Relaxed structures: R-3m Sr2NI(0001) on Fd-3m Ge(100)

6 cells of Sr2NI(0001) on 5 of Ge(100), with [11-20] along [011]; the film is strained by −0.1% and −3.8% in the plane and +1.1% along its normal. The learned potential PET-MAD placed the film on the substrate, for up to three pairs of terminations. DFT then relaxed up to 6 Å on each side of the interface, with the rest of the substrate held and the rest of the film rigid, and the same atoms of each slab alone.

The interface (80 Ge, 10 H, 18 I, 18 N and 36 Sr atoms), relaxed in r2SCAN+rVV10:
162
Lattice="4.0008 0 0 0 20.004 0 0 0 60.48" pbc="T T F"
H 1.194 2.016 6.664
H 2.812 2.007 6.669
H 1.194 6.016 6.664
H 2.812 6.008 6.669
H 1.194 10.017 6.664
H 2.812 10.009 6.669
H 1.194 14.018 6.664
H 2.812 14.01 6.669
H 1.194 18.019 6.664
H 2.812 18.011 6.669
Ge 0.005 2.009 7.608
Ge 0.005 6.01 7.608
Ge 0.005 10.011 7.608
Ge 0.005 14.011 7.608
Ge 0.005 18.012 7.608
Ge 0.003 0.008 8.986
Ge 0.003 4.009 8.986
Ge 0.003 8.01 8.986
Ge 0.003 12.011 8.986
Ge 0.003 16.012 8.986
Ge 2.004 0.005 10.395
Ge 2.004 4.005 10.395
Ge 2.004 8.006 10.395
Ge 2.004 12.007 10.395
Ge 2.004 16.008 10.395
Ge 2.001 2.005 11.816
Ge 2.001 6.005 11.816
Ge 2.001 10.006 11.816
Ge 2.001 14.007 11.816
Ge 2.001 18.008 11.816
Ge 0 2 13.233
Ge 0 6.001 13.233
Ge 0 10.002 13.233
Ge 0 14.003 13.233
Ge 0 18.004 13.233
Ge 0 0 14.647
Ge 0 4.001 14.647
Ge 0 8.002 14.647
Ge 0 12.002 14.647
Ge 0 16.003 14.647
Ge 2 0 16.061
Ge 2 4.001 16.061
Ge 2 8.002 16.061
Ge 2 12.002 16.061
Ge 2 16.003 16.061
Ge 2 2 17.476
Ge 2 6.001 17.476
Ge 2 10.002 17.476
Ge 2 14.003 17.476
Ge 2 18.004 17.476
Ge 0 2 18.891
Ge 0 6.001 18.891
Ge 0 10.002 18.891
Ge 0 14.003 18.891
Ge 0 18.004 18.891
Ge 0 0 20.305
Ge 0 4.001 20.305
Ge 0 8.002 20.305
Ge 0 12.002 20.305
Ge 0 16.003 20.305
Ge 2 0 21.72
Ge 2 4.001 21.72
Ge 2 8.002 21.72
Ge 2 12.002 21.72
Ge 2 16.003 21.72
Ge 2 2 23.134
Ge 2 6.001 23.134
Ge 2 10.002 23.134
Ge 2 14.003 23.134
Ge 2 18.004 23.134
Ge 0.001 1.998 24.545
Ge 0.01 10.003 24.526
Ge 0.006 5.995 24.591
Ge 0.008 13.938 24.555
Ge 0.001 18.059 24.566
Ge 3.912 15.992 25.875
Ge 3.965 0.057 26.039
Ge 3.984 3.958 26.02
Ge 0.026 8.044 25.981
Ge 0.012 11.938 26.015
Ge 1.902 15.996 27.348
Ge 2.033 8.258 27.447
Ge 1.954 0.166 27.519
Ge 1.977 3.752 27.514
Ge 2.013 11.82 27.479
Ge 2.558 6.013 28.289
Ge 2.827 13.968 28.414
Ge 2.823 18.028 28.417
Ge 2.06 10.012 29.231
Ge 2.006 1.973 29.272
I 1.369 6.274 30.839
I 1.385 13.575 30.888
I 1.434 17.948 30.918
Sr 1.428 8.934 33.03
Sr 1.423 2.279 33.05
Sr 3.411 12.319 33.163
Sr 3.401 5.576 33.263
Sr 1.439 15.654 33.336
Sr 3.428 18.912 33.299
N 3.42 1.205 34.388
N 3.421 7.824 34.446
N 1.419 4.444 34.542
N 1.425 11.116 34.455
N 3.432 14.505 34.601
N 1.431 17.871 34.709
Sr 1.427 0.095 35.849
Sr 3.423 3.349 35.825
Sr 1.417 6.734 35.823
Sr 3.425 10.029 35.769
Sr 1.425 13.347 35.862
Sr 3.432 16.724 35.969
I 1.425 2.317 38.412
I 3.426 5.651 38.412
I 1.425 8.985 38.412
I 3.426 12.319 38.412
I 1.425 15.653 38.412
I 3.426 18.988 38.412
Sr 3.426 1.214 40.978
Sr 1.426 4.548 40.978
Sr 3.426 7.882 40.978
Sr 1.426 11.216 40.978
Sr 3.426 14.55 40.978
Sr 1.426 17.884 40.978
N 1.427 0.098 42.31
N 3.428 3.432 42.31
N 1.427 6.766 42.31
N 3.428 10.1 42.31
N 1.427 13.434 42.31
N 3.428 16.768 42.31
Sr 1.428 2.313 43.643
Sr 3.428 5.647 43.643
Sr 1.428 8.981 43.643
Sr 3.428 12.315 43.643
Sr 1.428 15.649 43.643
Sr 3.428 18.983 43.643
I 3.426 1.206 46.209
I 1.425 4.54 46.209
I 3.426 7.874 46.209
I 1.425 11.208 46.209
I 3.426 14.542 46.209
I 1.425 17.876 46.209
Sr 1.425 0.149 48.747
Sr 1.425 6.817 48.747
Sr 1.425 13.485 48.747
Sr 3.425 3.458 48.762
Sr 3.425 10.126 48.762
Sr 3.425 16.794 48.762
N 1.42 2.383 50.081
N 3.421 5.675 50.074
N 1.42 9.051 50.081
N 3.421 12.343 50.074
N 1.42 15.719 50.081
N 3.421 19.012 50.074
Sr 3.425 1.191 51.444
Sr 1.425 4.614 51.397
Sr 3.425 7.859 51.444
Sr 1.425 11.282 51.397
Sr 3.425 14.527 51.444
Sr 1.425 17.95 51.397
I 1.424 0.186 53.843
I 1.424 6.854 53.843
I 1.424 13.522 53.843

The strained slab of R-3m Sr2NI(0001) alone (18 I, 18 N and 36 Sr atoms), relaxed in r2SCAN+rVV10:
72
Lattice="4.0008 0 0 0 20.004 0 0 0 38.4" pbc="T T F"
I 1.437 0.001 7.669
I 1.438 6.666 7.671
I 1.437 13.34 7.668
Sr 1.438 2.226 10.115
Sr 3.437 5.649 10.069
Sr 1.438 8.892 10.115
Sr 3.436 12.318 10.066
Sr 1.437 15.563 10.114
Sr 3.436 18.985 10.068
N 3.435 1.167 11.435
N 1.434 4.461 11.432
N 3.433 7.834 11.436
N 1.434 11.13 11.43
N 3.433 14.503 11.434
N 1.432 17.797 11.432
Sr 3.439 10.049 12.749
Sr 3.438 16.717 12.749
Sr 1.438 0.021 12.764
Sr 3.44 3.381 12.75
Sr 1.439 6.688 12.766
Sr 1.438 13.356 12.763
I 1.439 2.297 15.301
I 3.44 5.631 15.301
I 1.439 8.965 15.301
I 3.44 12.299 15.301
I 1.439 15.633 15.301
I 3.44 18.967 15.301
Sr 3.44 1.193 17.867
Sr 1.44 4.527 17.867
Sr 3.44 7.861 17.867
Sr 1.44 11.195 17.867
Sr 3.44 14.529 17.867
Sr 1.44 17.863 17.867
N 1.441 0.078 19.2
N 3.442 3.412 19.2
N 1.441 6.746 19.2
N 3.442 10.08 19.2
N 1.441 13.414 19.2
N 3.442 16.748 19.2
Sr 1.442 2.293 20.533
Sr 3.442 5.627 20.533
Sr 1.442 8.961 20.533
Sr 3.442 12.295 20.533
Sr 1.442 15.629 20.533
Sr 3.442 18.963 20.533
I 3.44 1.186 23.099
I 1.439 4.52 23.099
I 3.44 7.854 23.099
I 1.439 11.188 23.099
I 3.44 14.522 23.099
I 1.439 17.856 23.099
Sr 1.439 0.129 25.637
Sr 1.439 6.797 25.637
Sr 1.439 13.465 25.637
Sr 3.439 3.438 25.651
Sr 3.439 10.106 25.651
Sr 3.439 16.774 25.651
N 1.433 2.363 26.97
N 3.435 5.655 26.964
N 1.433 9.031 26.97
N 3.435 12.323 26.964
N 1.433 15.699 26.97
N 3.435 18.991 26.964
Sr 3.439 1.171 28.333
Sr 1.439 4.594 28.286
Sr 3.439 7.839 28.333
Sr 1.439 11.262 28.286
Sr 3.439 14.507 28.333
Sr 1.439 17.93 28.286
I 1.438 0.166 30.732
I 1.438 6.834 30.732
I 1.438 13.502 30.732
